Relaxed point defects in Ni2ScGa (Fm-3m)

Each is one defect in a periodic cell, named by the atoms that it adds and removes. Nearby atoms may have rearranged, and its site needn't be the most stable one. Unless it was free, the lattice is the bulk crystal's, which may come from another functional.

One Sc vacancy (Ga16Ni32Sc15), relaxed in r2SCAN:
63
Lattice="-5.9873 5.9873 -5.9873 5.9873 5.9873 -5.9873 5.9873 -5.9873 -5.9873" pbc="T T T"
Ni 4.478 4.479 -13.502
Sc 2.862 2.864 -12.171
Ga 5.987 2.994 -11.975
Ga 2.993 5.988 -11.975
Ni 4.365 4.367 -10.656
Ni 1.44 1.441 -10.534
Ni 4.459 1.51 -10.466
Ni 1.508 4.461 -10.466
Ni 7.306 1.622 -10.353
Ni 1.621 7.307 -10.353
Sc 2.862 -0.196 -9.112
Sc 9.111 0.197 -9.112
Sc -0.197 2.864 -9.112
Ga 2.868 2.87 -9.106
Sc 0.196 9.112 -9.112
Ga 5.987 0.001 -8.981
Ga -0.001 5.988 -8.981
Ga -0.001 0.001 -8.875
Sc 5.79 3.125 -8.851
Sc 3.123 5.792 -8.851
Ni 7.608 -1.318 -7.609
Ni 4.365 1.32 -7.609
Ni 1.318 4.367 -7.609
Ni -1.32 7.609 -7.609
Ni 4.478 -1.526 -7.496
Ni 1.508 1.51 -7.515
Ni 7.496 1.528 -7.496
Ni -1.528 4.479 -7.496
Ni 1.526 7.497 -7.496
Ni 1.621 -1.621 -7.307
Ni -1.622 1.622 -7.307
Ni 5.078 5.08 -6.896
Sc 3.123 3.125 -6.184
Ga 5.987 -2.887 -5.987
Sc -0.001 0.001 -5.987
Ga 2.993 0.001 -5.987
Sc 5.987 0.001 -5.987
Ga 5.987 2.889 -5.987
Ga -0.001 2.994 -5.987
Ga -2.889 5.988 -5.987
Sc -0.001 5.988 -5.987
Ga 2.887 5.988 -5.987
Sc 3.123 -3.123 -5.791
Sc -3.125 3.125 -5.791
Ni 5.078 -5.078 -5.079
Ni -5.08 5.08 -5.079
Ni 1.621 1.622 -4.668
Ni 1.508 -1.508 -4.46
Ni -1.51 1.51 -4.46
Ni 4.478 1.528 -4.478
Ni 1.526 4.479 -4.478
Ni 4.546 4.547 -4.547
Ni 4.365 -1.318 -4.366
Ni -1.32 4.367 -4.366
Ga -0.001 0.001 -3.099
Ga 3.118 3.119 -3.118
Ga 2.868 -2.868 -2.869
Sc 2.862 0.197 -2.863
Ga -2.87 2.87 -2.869
Sc 0.196 2.864 -2.863
Ni 1.44 -1.44 -1.441
Ni -1.441 1.441 -1.441
Ni 0.908 0.909 -0.909

One Ni vacancy (Ga16Ni31Sc16), relaxed in r2SCAN:
63
Lattice="-5.9873 5.9873 -5.9873 5.9873 5.9873 -5.9873 5.9873 -5.9873 -5.9873" pbc="T T T"
Ni 4.524 4.524 -16.494
Sc 5.968 2.988 -14.949
Ga 5.925 5.925 -14.906
Sc 2.988 5.968 -14.949
Ni 4.457 1.526 -13.438
Ni 4.402 4.402 -13.383
Ni 1.526 4.457 -13.438
Ga 8.979 0.001 -11.974
Ga 5.989 2.993 -11.974
Ga 2.993 5.989 -11.974
Sc 5.968 5.968 -11.969
Ga 0.001 8.979 -11.974
Sc 0.119 0.119 -11.855
Sc 2.874 2.874 -11.855
Ni 4.561 1.497 -10.478
Ni 7.484 1.497 -10.478
Ni 10.407 1.497 -10.478
Ni 4.457 4.457 -10.507
Ni 1.497 4.561 -10.478
Ni 1.497 7.484 -10.478
Ni 1.497 10.407 -10.478
Ni 4.457 -1.464 -10.449
Ni -1.464 4.457 -10.449
Sc 2.874 0.119 -9.1
Sc 0.119 2.874 -9.1
Sc 5.968 -2.974 -8.987
Ga 5.989 0.001 -8.982
Sc 5.993 3.013 -8.962
Ga 8.979 2.993 -8.982
Sc -2.974 5.968 -8.987
Ga 0.001 5.989 -8.982
Sc 3.013 5.993 -8.962
Ga 2.993 8.979 -8.982
Ga 3.056 3.056 -8.919
Ni 4.402 -1.408 -7.573
Ni -1.408 4.402 -7.573
Ni 4.524 -4.519 -7.451
Ni 1.526 -1.464 -7.517
Ni -1.464 1.526 -7.517
Ni 4.457 1.468 -7.517
Ni 7.484 1.497 -7.484
Ni -4.519 4.524 -7.451
Ni 1.468 4.457 -7.517
Ni 1.497 7.484 -7.484
Ni 1.497 1.497 -7.414
Ni 4.579 4.579 -7.396
Sc 2.988 -2.974 -6.007
Ga 5.925 -2.931 -6.05
Ga 2.993 0.001 -5.985
Sc 5.968 0.006 -6.007
Sc -2.974 2.988 -6.007
Ga 0.001 2.993 -5.985
Sc 3.013 3.013 -5.982
Ga -2.931 5.925 -6.05
Sc 0.006 5.968 -6.007
Ni 1.497 -1.497 -4.491
Ni -1.497 1.497 -4.491
Ni 1.497 1.497 -4.491
Ni 4.491 1.497 -4.491
Ni 1.497 4.491 -4.491
Ga 0.001 0.001 -2.996
Ga 2.993 2.993 -2.996
Ni 1.497 1.497 -1.567

One Ga vacancy (Ga15Ni32Sc16), relaxed in r2SCAN:
63
Lattice="-5.9873 5.9873 -5.9873 5.9873 5.9873 -5.9873 5.9873 -5.9873 -5.9873" pbc="T T T"
Ga 5.91 5.91 -15.059
Ga 3.003 3.003 -14.925
Ni 7.529 4.441 -13.516
Ni 4.44 7.529 -13.516
Ni 1.533 1.533 -13.437
Ni 4.472 1.52 -13.433
Ni 1.52 4.472 -13.433
Ni 4.534 4.534 -13.438
Sc 5.964 -0.001 -11.952
Ga 8.98 0.021 -11.961
Ga 6.025 2.988 -12.013
Sc -0.002 5.965 -11.952
Ga 2.988 6.026 -12.013
Ga 0.021 8.98 -11.961
Sc 3.06 3.06 -11.833
Ni 4.754 4.754 -10.741
Ni 1.478 1.479 -10.605
Ni 4.467 1.409 -10.455
Ni 7.446 1.52 -10.459
Ni 1.409 4.467 -10.455
Ni 1.52 7.446 -10.459
Ni 1.568 -1.44 -10.41
Ni 4.364 -1.394 -10.351
Ni -1.44 1.568 -10.41
Ni -1.394 4.364 -10.351
Sc 5.976 -2.967 -8.971
Ga 6.008 -0.013 -8.98
Sc 8.971 -0.011 -9.007
Ga 8.938 3.003 -8.99
Ni 3.05 3.05 -9.037
Sc 5.846 3.06 -9.047
Sc 3.06 5.846 -9.047
Sc -2.967 5.976 -8.971
Ga -0.014 6.008 -8.98
Ga 3.003 8.938 -8.99
Sc -0.012 8.971 -9.007
Sc 2.855 0.271 -8.842
Sc 0.271 2.855 -8.842
Ni 4.422 -1.44 -7.555
Ni -1.44 4.423 -7.555
Ni 4.617 1.479 -7.466
Ni 7.449 1.533 -7.52
Ni 7.446 4.472 -7.507
Ni 1.478 4.617 -7.466
Ni 1.533 7.45 -7.52
Ni 4.472 7.446 -7.507
Ni 4.467 4.467 -7.396
Sc 2.855 2.855 -6.258
Sc 0.197 0.197 -6.184
Sc 3.02 -3.003 -5.976
Ga 5.974 -2.995 -6.008
Sc -3.003 3.02 -5.976
Ga -2.995 5.974 -6.008
Sc 5.964 5.965 -5.986
Ga 3.084 -0.077 -5.91
Ga -0.077 3.084 -5.91
Ni 4.364 4.364 -4.593
Ni 1.464 -1.454 -4.534
Ni -1.454 1.464 -4.534
Ni 4.422 1.568 -4.547
Ni 1.568 4.423 -4.547
Ni 1.541 1.542 -4.44
Ga 0.038 0.038 -2.988
